Relaxed structures from a DFT study of InEt3 adsorbed on bare wurtzite ZnO(10-10)

They can include metastable forms and reference structures, such as a clean host or a free molecule. Learned potentials proposed many of the starting structures, and made any amorphous part.

A slab (C6H15InO64Zn64), relaxed in r2SCAN+rVV10 with the first 64 atoms held:
150
Lattice="12.9027 0 0 0 10.3924 0 0 0 33" pbc="T T F"
O 1.611 1.972 5
O 4.837 1.972 5
O 8.062 1.972 5
O 11.288 1.972 5
O 1.611 7.168 5
O 4.837 7.168 5
O 8.062 7.168 5
O 11.288 7.168 5
Zn 1.607 0.163 5.344
Zn 4.833 0.163 5.344
Zn 8.059 0.163 5.344
Zn 11.284 0.163 5.344
Zn 1.607 5.359 5.344
Zn 4.833 5.359 5.344
Zn 8.059 5.359 5.344
Zn 11.284 5.359 5.344
Zn 3.224 2.578 5.815
Zn 6.45 2.578 5.815
Zn 9.675 2.578 5.815
Zn 12.901 2.578 5.815
Zn 3.224 7.774 5.815
Zn 6.45 7.774 5.815
Zn 9.675 7.774 5.815
Zn 12.901 7.774 5.815
O 3.22 4.541 5.964
O 6.446 4.541 5.964
O 9.671 4.541 5.964
O 12.897 4.541 5.964
O 3.22 9.737 5.964
O 6.446 9.737 5.964
O 9.671 9.737 5.964
O 12.897 9.737 5.964
O 0.003 1.941 7.765
O 3.228 1.941 7.765
O 6.454 1.941 7.765
O 9.68 1.941 7.765
O 0.003 7.137 7.765
O 3.228 7.137 7.765
O 6.454 7.137 7.765
O 9.68 7.137 7.765
Zn -0.001 5.179 7.878
Zn 3.225 5.179 7.878
Zn 6.45 5.179 7.878
Zn 9.676 5.179 7.878
Zn -0.001 10.376 7.878
Zn 3.225 10.376 7.878
Zn 6.45 10.376 7.878
Zn 9.676 10.376 7.878
Zn 1.616 2.556 8.675
Zn 4.841 2.556 8.675
Zn 8.067 2.556 8.675
Zn 11.293 2.556 8.675
Zn 1.616 7.752 8.675
Zn 4.841 7.752 8.675
Zn 8.067 7.752 8.675
Zn 11.293 7.752 8.675
O 1.612 4.53 8.758
O 4.838 4.53 8.758
O 8.064 4.53 8.758
O 11.289 4.53 8.758
O 1.612 9.726 8.758
O 4.838 9.726 8.758
O 8.064 9.726 8.758
O 11.289 9.726 8.758
O 1.617 1.927 10.546
O 4.809 1.949 10.578
O 8.061 1.939 10.569
O 11.3 1.942 10.562
Zn 4.845 5.149 10.637
Zn 11.292 5.146 10.641
Zn 1.616 5.163 10.621
Zn 8.075 5.152 10.64
O 1.623 7.135 10.556
O 4.84 7.127 10.562
O 8.069 7.129 10.561
O 11.288 7.121 10.555
Zn 1.614 10.354 10.636
Zn 4.835 10.368 10.639
Zn 8.064 10.357 10.642
Zn 11.29 10.363 10.637
Zn 6.435 2.578 11.447
Zn 0 7.766 11.428
Zn 3.231 7.788 11.439
Zn 6.455 7.786 11.432
Zn 9.683 7.778 11.441
Zn 0.028 2.582 11.462
Zn 3.183 2.567 11.511
Zn 9.688 2.574 11.452
O 0.015 4.548 11.544
O 3.22 4.536 11.528
O 6.46 4.538 11.543
O -0.001 9.722 11.536
O 9.683 4.535 11.558
O 3.226 9.744 11.56
O 6.448 9.744 11.553
O 9.679 9.737 11.552
O 0.019 1.963 13.323
O 0.017 7.101 13.331
O 6.455 7.148 13.348
O 9.679 1.944 13.371
O 3.149 1.988 13.417
O 6.429 1.952 13.37
Zn 3.233 5.144 13.422
O 3.217 7.122 13.352
O 9.691 7.133 13.356
Zn 3.221 0.019 13.496
Zn 12.901 0.004 13.451
Zn 0.025 5.125 13.462
Zn 6.471 5.178 13.479
Zn 9.701 5.162 13.503
Zn 6.448 10.377 13.504
Zn 9.682 10.369 13.5
Zn 1.61 7.969 13.947
Zn 4.831 7.962 13.945
Zn 4.804 2.744 14.018
Zn 11.312 2.718 14.025
Zn 8.056 2.763 13.963
Zn 11.319 7.94 13.958
Zn 8.076 7.958 13.958
O 4.845 4.583 14.268
O 8.076 4.573 14.319
O 11.319 4.555 14.318
O 1.603 9.773 14.303
O 4.825 9.768 14.314
O 8.065 9.767 14.317
O 11.306 9.752 14.302
O 1.649 4.546 14.359
Zn 1.546 2.495 14.472
H 11.892 1.194 15.767
H 0.543 7.284 15.938
H 4.027 2.19 16.034
H 1.352 0.92 16.227
C 0.952 1.931 16.382
C 12.327 1.86 16.527
H 11.847 2.845 16.472
In 1.752 4.401 16.529
H 12.09 5.198 16.488
H 4.408 4.74 16.55
C 4.293 2.635 17.008
C 0.235 7.036 16.964
H 5.38 2.557 17.117
C 0.005 5.535 17.131
C 3.805 4.071 17.165
H 12.232 7.623 17.154
H 1.395 2.195 17.355
H 12.017 1.422 17.481
H 1.015 7.424 17.624
H 3.845 1.956 17.738
H 3.898 4.389 18.206
H 12.647 5.298 18.165

A slab (C6H15InO64Zn64), relaxed in r2SCAN+rVV10 with the first 64 atoms held:
150
Lattice="12.9027 0 0 0 10.3924 0 0 0 33" pbc="T T F"
O 1.611 1.972 5
O 4.837 1.972 5
O 8.062 1.972 5
O 11.288 1.972 5
O 1.611 7.168 5
O 4.837 7.168 5
O 8.062 7.168 5
O 11.288 7.168 5
Zn 1.607 0.163 5.344
Zn 4.833 0.163 5.344
Zn 8.059 0.163 5.344
Zn 11.284 0.163 5.344
Zn 1.607 5.359 5.344
Zn 4.833 5.359 5.344
Zn 8.059 5.359 5.344
Zn 11.284 5.359 5.344
Zn 3.224 2.578 5.815
Zn 6.45 2.578 5.815
Zn 9.675 2.578 5.815
Zn 12.901 2.578 5.815
Zn 3.224 7.774 5.815
Zn 6.45 7.774 5.815
Zn 9.675 7.774 5.815
Zn 12.901 7.774 5.815
O 3.22 4.541 5.964
O 6.446 4.541 5.964
O 9.671 4.541 5.964
O 12.897 4.541 5.964
O 3.22 9.737 5.964
O 6.446 9.737 5.964
O 9.671 9.737 5.964
O 12.897 9.737 5.964
O 0.003 1.941 7.765
O 3.228 1.941 7.765
O 6.454 1.941 7.765
O 9.68 1.941 7.765
O 0.003 7.137 7.765
O 3.228 7.137 7.765
O 6.454 7.137 7.765
O 9.68 7.137 7.765
Zn -0.001 5.179 7.878
Zn 3.225 5.179 7.878
Zn 6.45 5.179 7.878
Zn 9.676 5.179 7.878
Zn -0.001 10.376 7.878
Zn 3.225 10.376 7.878
Zn 6.45 10.376 7.878
Zn 9.676 10.376 7.878
Zn 1.616 2.556 8.675
Zn 4.841 2.556 8.675
Zn 8.067 2.556 8.675
Zn 11.293 2.556 8.675
Zn 1.616 7.752 8.675
Zn 4.841 7.752 8.675
Zn 8.067 7.752 8.675
Zn 11.293 7.752 8.675
O 1.612 4.53 8.758
O 4.838 4.53 8.758
O 8.064 4.53 8.758
O 11.289 4.53 8.758
O 1.612 9.726 8.758
O 4.838 9.726 8.758
O 8.064 9.726 8.758
O 11.289 9.726 8.758
O 1.614 1.932 10.551
O 4.84 1.938 10.564
O 8.067 1.925 10.557
O 11.293 1.938 10.564
Zn 1.613 5.179 10.619
Zn 4.848 5.157 10.634
Zn 8.066 5.165 10.645
Zn 11.284 5.157 10.635
O 1.615 7.144 10.552
O 4.845 7.126 10.556
O 8.064 7.138 10.585
O 11.285 7.126 10.556
Zn 8.065 10.336 10.646
Zn 1.613 10.352 10.635
Zn 4.85 10.352 10.64
Zn 11.28 10.353 10.64
Zn 3.216 2.557 11.449
Zn 6.458 2.579 11.438
Zn 9.675 2.579 11.438
Zn 3.237 7.807 11.431
Zn 12.896 7.807 11.426
Zn 0.013 2.559 11.451
O 0.011 4.524 11.527
O 3.217 4.521 11.52
Zn 6.436 7.764 11.49
Zn 9.692 7.765 11.486
O 3.228 9.763 11.547
O 12.901 9.763 11.549
O 6.453 4.539 11.562
O 9.68 4.54 11.565
O 6.452 9.725 11.553
O 9.679 9.726 11.554
O 6.459 1.915 13.347
O 9.675 1.919 13.348
O 0.004 7.144 13.29
O 3.22 7.145 13.295
O 0.035 1.964 13.373
O 3.193 1.959 13.372
Zn 3.264 5.194 13.388
Zn 12.872 5.194 13.401
O 6.414 7.141 13.412
O 9.714 7.141 13.409
Zn 6.448 5.174 13.513
Zn 9.687 5.175 13.517
Zn 6.443 10.329 13.503
Zn 9.687 10.333 13.504
Zn 0.009 10.367 13.5
Zn 3.221 10.361 13.498
Zn 4.847 2.722 13.946
Zn 8.065 2.745 13.961
Zn 11.285 2.729 13.951
Zn 1.611 7.923 14.003
Zn 8.064 7.926 13.985
Zn 1.615 2.758 14.116
Zn 4.786 7.9 14.179
Zn 11.342 7.911 14.151
O 4.814 4.535 14.297
O 11.32 4.541 14.308
O 8.066 4.554 14.319
O 1.62 4.652 14.331
O 1.614 9.748 14.325
O 8.066 9.743 14.317
O 4.827 9.758 14.323
O 11.304 9.763 14.324
H 4.218 6.332 15.647
H 11.975 6.365 15.702
H 3.326 7.892 15.985
H 12.889 7.917 15.959
H 2.481 2.423 16.126
H 0.674 2.479 16.137
In 1.652 5.656 16.333
C 3.547 6.873 16.335
C 12.684 6.908 16.348
C 1.583 2.537 16.759
H 1.562 1.628 17.369
C 1.629 3.831 17.564
C 4.168 6.934 17.732
C 12.13 7.019 17.77
H 5.087 7.528 17.758
H 11.219 7.624 17.818
H 4.415 5.933 18.093
H 2.514 3.832 18.204
H 0.763 3.877 18.228
H 11.89 6.034 18.176
H 12.854 7.482 18.445
H 3.481 7.38 18.456

A slab (C6H15InO64Zn64), relaxed in r2SCAN+rVV10 with the first 64 atoms held:
150
Lattice="12.9027 0 0 0 10.3924 0 0 0 33" pbc="T T F"
O 1.611 1.972 5
O 4.837 1.972 5
O 8.062 1.972 5
O 11.288 1.972 5
O 1.611 7.168 5
O 4.837 7.168 5
O 8.062 7.168 5
O 11.288 7.168 5
Zn 1.607 0.163 5.344
Zn 4.833 0.163 5.344
Zn 8.059 0.163 5.344
Zn 11.284 0.163 5.344
Zn 1.607 5.359 5.344
Zn 4.833 5.359 5.344
Zn 8.059 5.359 5.344
Zn 11.284 5.359 5.344
Zn 3.224 2.578 5.815
Zn 6.45 2.578 5.815
Zn 9.675 2.578 5.815
Zn 12.901 2.578 5.815
Zn 3.224 7.774 5.815
Zn 6.45 7.774 5.815
Zn 9.675 7.774 5.815
Zn 12.901 7.774 5.815
O 3.22 4.541 5.964
O 6.446 4.541 5.964
O 9.671 4.541 5.964
O 12.897 4.541 5.964
O 3.22 9.737 5.964
O 6.446 9.737 5.964
O 9.671 9.737 5.964
O 12.897 9.737 5.964
O 0.003 1.941 7.765
O 3.228 1.941 7.765
O 6.454 1.941 7.765
O 9.68 1.941 7.765
O 0.003 7.137 7.765
O 3.228 7.137 7.765
O 6.454 7.137 7.765
O 9.68 7.137 7.765
Zn -0.001 5.179 7.878
Zn 3.225 5.179 7.878
Zn 6.45 5.179 7.878
Zn 9.676 5.179 7.878
Zn -0.001 10.376 7.878
Zn 3.225 10.376 7.878
Zn 6.45 10.376 7.878
Zn 9.676 10.376 7.878
Zn 1.616 2.556 8.675
Zn 4.841 2.556 8.675
Zn 8.067 2.556 8.675
Zn 11.293 2.556 8.675
Zn 1.616 7.752 8.675
Zn 4.841 7.752 8.675
Zn 8.067 7.752 8.675
Zn 11.293 7.752 8.675
O 1.612 4.53 8.758
O 4.838 4.53 8.758
O 8.064 4.53 8.758
O 11.289 4.53 8.758
O 1.612 9.726 8.758
O 4.838 9.726 8.758
O 8.064 9.726 8.758
O 11.289 9.726 8.758
O 1.616 1.927 10.544
O 4.812 1.949 10.579
O 8.068 1.936 10.565
O 11.306 1.944 10.567
Zn 1.619 5.17 10.617
Zn 4.851 5.151 10.633
Zn 8.07 5.155 10.642
Zn 11.279 5.151 10.633
O 1.622 7.142 10.561
O 4.841 7.127 10.56
O 8.063 7.131 10.566
O 11.286 7.126 10.558
Zn 1.615 10.354 10.636
Zn 4.835 10.367 10.641
Zn 8.064 10.352 10.642
Zn 11.291 10.364 10.639
Zn 6.444 2.579 11.437
Zn 3.237 7.797 11.439
Zn 6.448 7.779 11.45
Zn 9.679 7.778 11.446
Zn 12.9 7.782 11.427
Zn 0.035 2.575 11.479
Zn 3.179 2.564 11.508
Zn 9.691 2.576 11.451
O 0.008 4.543 11.511
O 3.224 4.532 11.514
O 0.001 9.735 11.546
O 6.458 4.539 11.553
O 9.678 4.537 11.559
O 6.447 9.738 11.55
O 9.68 9.737 11.552
O 3.225 9.752 11.567
O 0.003 7.118 13.334
O 3.228 7.13 13.344
O 6.451 1.94 13.355
O 9.683 1.943 13.37
O 0.059 1.979 13.354
O 3.138 1.988 13.419
Zn 12.887 5.142 13.403
Zn 3.261 5.155 13.397
O 6.436 7.143 13.368
O 9.692 7.132 13.363
Zn 0.017 0.02 13.47
Zn 3.208 0.019 13.511
Zn 6.459 5.173 13.499
Zn 9.698 5.161 13.508
Zn 6.451 10.364 13.499
Zn 9.678 10.369 13.5
Zn 1.61 7.963 13.931
Zn 4.81 2.718 13.952
Zn 11.325 2.701 14.013
Zn 8.064 2.766 13.965
Zn 8.068 7.941 13.966
Zn 4.824 7.966 14.012
Zn 11.309 7.962 13.971
O 4.836 4.539 14.276
O 11.318 4.538 14.301
O 1.63 4.609 14.28
O 8.073 4.576 14.327
O 1.603 9.758 14.329
O 4.825 9.785 14.319
O 8.066 9.752 14.314
O 11.309 9.774 14.3
Zn 1.579 2.575 14.515
H 4.368 6.434 15.786
H 12.264 0.968 15.914
H 12.414 6.433 15.987
H 11.881 2.645 16.376
In 1.591 4.798 16.409
H 1.726 1.237 16.53
C 1.116 2.148 16.47
C 12.532 1.786 16.59
H 4.23 4.215 16.831
H 11.025 4.61 16.826
C 12.715 5.954 16.927
C 4.208 6.376 16.871
C 3.6 5.016 17.218
H 3.58 7.218 17.175
H 5.188 6.516 17.338
H 1.432 2.672 17.39
H 12.258 1.449 17.596
C 11.518 5.25 17.557
H 0.188 6.747 17.583
H 10.775 5.973 17.908
H 3.528 4.895 18.303
H 11.799 4.638 18.417

A slab (C6H15InO64Zn64), relaxed in r2SCAN+rVV10 with the first 64 atoms held:
150
Lattice="12.9027 0 0 0 10.3924 0 0 0 33" pbc="T T F"
O 1.611 1.972 5
O 4.837 1.972 5
O 8.062 1.972 5
O 11.288 1.972 5
O 1.611 7.168 5
O 4.837 7.168 5
O 8.062 7.168 5
O 11.288 7.168 5
Zn 1.607 0.163 5.344
Zn 4.833 0.163 5.344
Zn 8.059 0.163 5.344
Zn 11.284 0.163 5.344
Zn 1.607 5.359 5.344
Zn 4.833 5.359 5.344
Zn 8.059 5.359 5.344
Zn 11.284 5.359 5.344
Zn 3.224 2.578 5.815
Zn 6.45 2.578 5.815
Zn 9.675 2.578 5.815
Zn 12.901 2.578 5.815
Zn 3.224 7.774 5.815
Zn 6.45 7.774 5.815
Zn 9.675 7.774 5.815
Zn 12.901 7.774 5.815
O 3.22 4.541 5.964
O 6.446 4.541 5.964
O 9.671 4.541 5.964
O 12.897 4.541 5.964
O 3.22 9.737 5.964
O 6.446 9.737 5.964
O 9.671 9.737 5.964
O 12.897 9.737 5.964
O 0.003 1.941 7.765
O 3.228 1.941 7.765
O 6.454 1.941 7.765
O 9.68 1.941 7.765
O 0.003 7.137 7.765
O 3.228 7.137 7.765
O 6.454 7.137 7.765
O 9.68 7.137 7.765
Zn -0.001 5.179 7.878
Zn 3.225 5.179 7.878
Zn 6.45 5.179 7.878
Zn 9.676 5.179 7.878
Zn -0.001 10.376 7.878
Zn 3.225 10.376 7.878
Zn 6.45 10.376 7.878
Zn 9.676 10.376 7.878
Zn 1.616 2.556 8.675
Zn 4.841 2.556 8.675
Zn 8.067 2.556 8.675
Zn 11.293 2.556 8.675
Zn 1.616 7.752 8.675
Zn 4.841 7.752 8.675
Zn 8.067 7.752 8.675
Zn 11.293 7.752 8.675
O 1.612 4.53 8.758
O 4.838 4.53 8.758
O 8.064 4.53 8.758
O 11.289 4.53 8.758
O 1.612 9.726 8.758
O 4.838 9.726 8.758
O 8.064 9.726 8.758
O 11.289 9.726 8.758
O 1.598 1.918 10.533
O 8.061 1.946 10.574
O 11.298 1.941 10.56
O 4.82 1.954 10.577
Zn 1.578 5.168 10.606
Zn 4.872 5.171 10.608
O 1.618 7.135 10.556
O 4.845 7.142 10.563
O 8.064 7.126 10.566
O 11.293 7.11 10.559
Zn 1.588 10.346 10.64
Zn 4.846 10.374 10.633
Zn 8.072 10.359 10.642
Zn 11.297 10.358 10.644
Zn 8.076 5.149 10.652
Zn 11.307 5.133 10.664
Zn 6.44 2.59 11.446
O 3.229 4.504 11.419
Zn 3.223 7.829 11.41
Zn 6.457 7.793 11.445
Zn 9.687 7.774 11.441
Zn 3.167 2.531 11.491
Zn 0.027 2.58 11.475
Zn 9.693 2.569 11.459
Zn 0 7.747 11.462
O 3.228 9.774 11.541
O 0.028 4.548 11.6
O 9.682 4.532 11.574
O 6.446 4.554 11.583
O 9.679 9.734 11.554
O 12.894 9.703 11.552
O 6.453 9.751 11.557
Zn 3.176 5.187 13.206
O 0.019 1.955 13.319
O 3.228 7.141 13.301
O 9.683 1.947 13.384
O 3.117 2.006 13.401
O 6.425 1.989 13.38
O 0.029 7.057 13.36
O 9.681 7.127 13.358
O 6.433 7.156 13.372
Zn 0.003 0.009 13.488
Zn 3.199 0.039 13.483
Zn 6.451 0.008 13.5
Zn 6.442 5.196 13.509
Zn 9.708 5.159 13.528
Zn 9.698 10.367 13.508
Zn 0.109 5.077 13.578
Zn 4.811 8.006 13.942
Zn 4.775 2.718 13.982
Zn 11.335 2.731 14.004
Zn 8.072 2.768 13.981
Zn 1.613 7.932 14
Zn 11.329 7.915 13.953
Zn 8.073 7.967 13.956
O 4.741 4.608 14.297
O 8.05 4.584 14.33
O 11.335 4.557 14.337
O 1.614 9.745 14.278
O 11.307 9.724 14.304
O 4.82 9.812 14.302
O 8.062 9.777 14.306
O 1.802 4.532 14.412
Zn 1.532 2.473 14.585
H 1.039 6.774 15.823
H 4.037 1.937 16.05
In 3.321 4.62 16.052
H 3.622 7.302 16.097
H 6.262 3.343 16.25
C 0.841 2.211 16.436
H 12.68 2.498 16.383
H 0.417 0.082 16.494
C 1.558 7.085 16.743
C 4.209 2.751 16.773
C 3.023 6.655 16.753
H 1.435 8.166 16.864
H 2.002 0.489 17.108
C 0.963 0.828 17.074
C 5.697 2.913 17.085
H 1.277 2.97 17.103
H 6.161 1.954 17.337
H 0.993 6.596 17.541
H 3.652 2.429 17.655
H 3.451 6.77 17.75
H 5.856 3.585 17.932
H 0.571 0.811 18.098

A slab (C6H15InO64Zn64), relaxed in r2SCAN+rVV10 with the first 64 atoms held:
150
Lattice="12.9027 0 0 0 10.3924 0 0 0 33" pbc="T T F"
O 1.611 1.972 5
O 4.837 1.972 5
O 8.062 1.972 5
O 11.288 1.972 5
O 1.611 7.168 5
O 4.837 7.168 5
O 8.062 7.168 5
O 11.288 7.168 5
Zn 1.607 0.163 5.344
Zn 4.833 0.163 5.344
Zn 8.059 0.163 5.344
Zn 11.284 0.163 5.344
Zn 1.607 5.359 5.344
Zn 4.833 5.359 5.344
Zn 8.059 5.359 5.344
Zn 11.284 5.359 5.344
Zn 3.224 2.578 5.815
Zn 6.45 2.578 5.815
Zn 9.675 2.578 5.815
Zn 12.901 2.578 5.815
Zn 3.224 7.774 5.815
Zn 6.45 7.774 5.815
Zn 9.675 7.774 5.815
Zn 12.901 7.774 5.815
O 3.22 4.541 5.964
O 6.446 4.541 5.964
O 9.671 4.541 5.964
O 12.897 4.541 5.964
O 3.22 9.737 5.964
O 6.446 9.737 5.964
O 9.671 9.737 5.964
O 12.897 9.737 5.964
O 0.003 1.941 7.765
O 3.228 1.941 7.765
O 6.454 1.941 7.765
O 9.68 1.941 7.765
O 0.003 7.137 7.765
O 3.228 7.137 7.765
O 6.454 7.137 7.765
O 9.68 7.137 7.765
Zn -0.001 5.179 7.878
Zn 3.225 5.179 7.878
Zn 6.45 5.179 7.878
Zn 9.676 5.179 7.878
Zn -0.001 10.376 7.878
Zn 3.225 10.376 7.878
Zn 6.45 10.376 7.878
Zn 9.676 10.376 7.878
Zn 1.616 2.556 8.675
Zn 4.841 2.556 8.675
Zn 8.067 2.556 8.675
Zn 11.293 2.556 8.675
Zn 1.616 7.752 8.675
Zn 4.841 7.752 8.675
Zn 8.067 7.752 8.675
Zn 11.293 7.752 8.675
O 1.612 4.53 8.758
O 4.838 4.53 8.758
O 8.064 4.53 8.758
O 11.289 4.53 8.758
O 1.612 9.726 8.758
O 4.838 9.726 8.758
O 8.064 9.726 8.758
O 11.289 9.726 8.758
O 1.63 1.924 10.537
O 4.827 1.94 10.56
O 8.066 1.948 10.574
O 11.313 1.952 10.574
Zn 1.645 5.168 10.606
Zn 11.261 5.17 10.609
O 1.606 7.136 10.557
O 4.837 7.11 10.561
O 8.07 7.122 10.564
O 11.284 7.138 10.557
Zn 1.639 10.353 10.635
Zn 4.832 10.358 10.644
Zn 8.06 10.362 10.639
Zn 11.287 10.372 10.634
Zn 4.827 5.131 10.665
Zn 8.065 5.145 10.656
Zn 9.693 2.591 11.438
O 12.9 4.504 11.431
Zn 6.448 7.771 11.436
Zn 9.676 7.785 11.45
Zn 12.898 7.828 11.406
Zn 0.057 2.53 11.498
Zn 3.203 2.585 11.486
Zn 6.429 2.566 11.464
Zn 3.226 7.746 11.458
O 3.232 9.703 11.55
O 6.453 9.732 11.547
O 9.677 9.745 11.549
O 0.005 9.774 11.544
O 6.455 4.529 11.568
O 3.197 4.555 11.598
O 9.696 4.556 11.598
Zn 0.045 5.169 13.221
O 3.201 1.966 13.326
O 12.881 7.128 13.29
O 6.439 1.941 13.386
O 0.102 2.02 13.41
O 9.696 1.988 13.359
O 3.187 7.058 13.366
O 6.454 7.121 13.353
O 9.707 7.144 13.37
Zn 0.043 0.049 13.481
Zn 3.218 0.015 13.478
Zn 9.68 0.008 13.485
Zn 6.435 5.15 13.521
Zn 9.72 5.185 13.532
Zn 6.441 10.36 13.499
Zn 3.135 5.078 13.572
Zn 4.802 7.903 13.94
Zn 8.065 7.955 13.948
Zn 11.338 2.696 14.026
Zn 8.051 2.769 13.957
Zn 1.596 7.938 13.951
Zn 11.319 8.009 13.979
Zn 4.795 2.698 14.08
O 4.808 4.554 14.319
O 8.095 4.58 14.331
O 1.619 9.74 14.297
O 4.824 9.715 14.276
O 8.075 9.766 14.301
O 11.317 9.829 14.284
O 1.442 4.544 14.432
O 11.415 4.586 14.371
Zn 1.688 2.487 14.593
H 4.2 1.006 15.822
H 11.841 1.491 15.893
H 10.876 7.127 15.93
H 0.633 7.465 15.966
H 10.401 2.562 16.107
In 12.892 4.769 16.076
H 4.403 2.758 16.221
C 2.349 2.038 16.421
C 3.865 1.825 16.471
C 11.266 2.1 16.607
C 0.038 6.868 16.669
H 1.84 1.134 16.77
C 11.519 7.423 16.778
H 11.489 8.513 16.848
H 2.091 2.835 17.126
H 10.832 1.366 17.293
C 12.126 3.138 17.316
H 4.23 1.567 17.473
H 0.552 6.96 17.629
H 11.002 7.014 17.65
H 0.056 2.658 17.826
H 11.533 3.65 18.079

A slab (C6H15InO64Zn64), relaxed in r2SCAN+rVV10 with the first 64 atoms held:
150
Lattice="12.9027 0 0 0 10.3924 0 0 0 33" pbc="T T F"
O 1.611 1.972 5
O 4.837 1.972 5
O 8.062 1.972 5
O 11.288 1.972 5
O 1.611 7.168 5
O 4.837 7.168 5
O 8.062 7.168 5
O 11.288 7.168 5
Zn 1.607 0.163 5.344
Zn 4.833 0.163 5.344
Zn 8.059 0.163 5.344
Zn 11.284 0.163 5.344
Zn 1.607 5.359 5.344
Zn 4.833 5.359 5.344
Zn 8.059 5.359 5.344
Zn 11.284 5.359 5.344
Zn 3.224 2.578 5.815
Zn 6.45 2.578 5.815
Zn 9.675 2.578 5.815
Zn 12.901 2.578 5.815
Zn 3.224 7.774 5.815
Zn 6.45 7.774 5.815
Zn 9.675 7.774 5.815
Zn 12.901 7.774 5.815
O 3.22 4.541 5.964
O 6.446 4.541 5.964
O 9.671 4.541 5.964
O 12.897 4.541 5.964
O 3.22 9.737 5.964
O 6.446 9.737 5.964
O 9.671 9.737 5.964
O 12.897 9.737 5.964
O 0.003 1.941 7.765
O 3.228 1.941 7.765
O 6.454 1.941 7.765
O 9.68 1.941 7.765
O 0.003 7.137 7.765
O 3.228 7.137 7.765
O 6.454 7.137 7.765
O 9.68 7.137 7.765
Zn -0.001 5.179 7.878
Zn 3.225 5.179 7.878
Zn 6.45 5.179 7.878
Zn 9.676 5.179 7.878
Zn -0.001 10.376 7.878
Zn 3.225 10.376 7.878
Zn 6.45 10.376 7.878
Zn 9.676 10.376 7.878
Zn 1.616 2.556 8.675
Zn 4.841 2.556 8.675
Zn 8.067 2.556 8.675
Zn 11.293 2.556 8.675
Zn 1.616 7.752 8.675
Zn 4.841 7.752 8.675
Zn 8.067 7.752 8.675
Zn 11.293 7.752 8.675
O 1.612 4.53 8.758
O 4.838 4.53 8.758
O 8.064 4.53 8.758
O 11.289 4.53 8.758
O 1.612 9.726 8.758
O 4.838 9.726 8.758
O 8.064 9.726 8.758
O 11.289 9.726 8.758
O 11.28 1.919 10.533
O 1.598 1.949 10.571
O 4.833 1.946 10.571
O 8.077 1.941 10.559
Zn 1.644 5.169 10.609
Zn 11.256 5.169 10.608
O 1.624 7.137 10.556
O 4.837 7.122 10.566
O 8.069 7.111 10.561
O 11.295 7.136 10.559
Zn 11.263 10.346 10.639
Zn 1.619 10.37 10.634
Zn 4.845 10.359 10.64
Zn 8.075 10.357 10.646
Zn 4.839 5.146 10.658
Zn 8.077 5.133 10.664
Zn 3.21 2.591 11.445
Zn 6.467 2.569 11.448
O 0.002 4.504 11.428
Zn 0.008 7.823 11.406
Zn 6.46 7.772 11.44
Zn 12.855 2.529 11.489
Zn 9.71 2.583 11.471
Zn 9.677 7.749 11.463
Zn 3.23 7.785 11.451
O 6.453 9.732 11.549
O 12.901 9.769 11.539
O 6.451 4.532 11.574
O 3.209 4.556 11.601
O 9.704 4.554 11.604
O 3.228 9.744 11.55
O 9.671 9.705 11.56
Zn 12.863 5.159 13.221
O 9.709 1.965 13.316
O 0.026 7.118 13.287
O 6.456 1.942 13.371
O 3.21 1.988 13.366
O 12.818 2.017 13.395
O 3.2 7.144 13.372
O 6.46 7.128 13.36
O 9.71 7.06 13.375
Zn 3.226 0.007 13.487
Zn 9.688 0.018 13.502
Zn 12.868 0.046 13.475
Zn 3.179 5.185 13.537
Zn 6.468 5.161 13.529
Zn 6.464 10.362 13.503
Zn 9.767 5.084 13.581
Zn 11.312 7.929 13.949
Zn 1.57 2.696 14.042
Zn 8.109 2.725 13.979
Zn 4.853 2.776 13.96
Zn 8.105 7.926 13.956
Zn 1.584 8.005 13.981
Zn 4.84 7.954 13.951
O 8.093 4.546 14.336
O 4.809 4.586 14.333
O 8.079 9.736 14.299
O 11.295 9.732 14.287
O 1.59 9.825 14.283
O 4.83 9.766 14.301
O 11.458 4.535 14.428
O 1.486 4.587 14.38
Zn 11.243 2.477 14.583
H 0.968 1.497 15.924
H 2.022 7.13 15.929
H 12.267 7.501 15.962
H 2.441 2.524 16.117
In 12.893 4.792 16.081
H 9.807 1.178 16.173
C 10.577 1.933 16.374
C 1.565 2.094 16.628
H 9.197 3.614 16.639
C 12.854 6.893 16.662
C 1.378 7.433 16.776
H 1.419 8.522 16.846
H 11.346 1.4 16.94
C 9.972 3.075 17.192
H 1.987 1.358 17.32
C 0.743 3.166 17.329
H 10.718 3.829 17.476
H 1.889 7.018 17.649
H 12.339 6.989 17.62
H 12.805 2.72 17.86
H 9.525 2.727 18.132
H 1.359 3.679 18.075

The free adsorbate (C6H15In), relaxed in r2SCAN+rVV10:
22
C6H15In
In -0.001 0.007 0.029
C -2.247 -2.176 -0.247
C -0.738 -2.049 -0.045
H -2.575 -3.22 -0.268
H -2.569 -1.721 -1.187
H -2.805 -1.679 0.55
H -0.192 -2.567 -0.839
H -0.428 -2.535 0.886
C 3.008 -0.885 0.116
C 2.15 0.379 0.13
H 2.848 -1.472 -0.792
H 4.078 -0.66 0.169
H 2.775 -1.541 0.958
H 2.409 1.036 -0.706
H 2.339 0.969 1.032
C -0.762 3.058 0.053
C -1.411 1.676 0.006
H -0.158 3.19 0.953
H -0.096 3.22 -0.798
H -1.502 3.864 0.04
H -2.032 1.566 -0.889
H -2.093 1.537 0.851
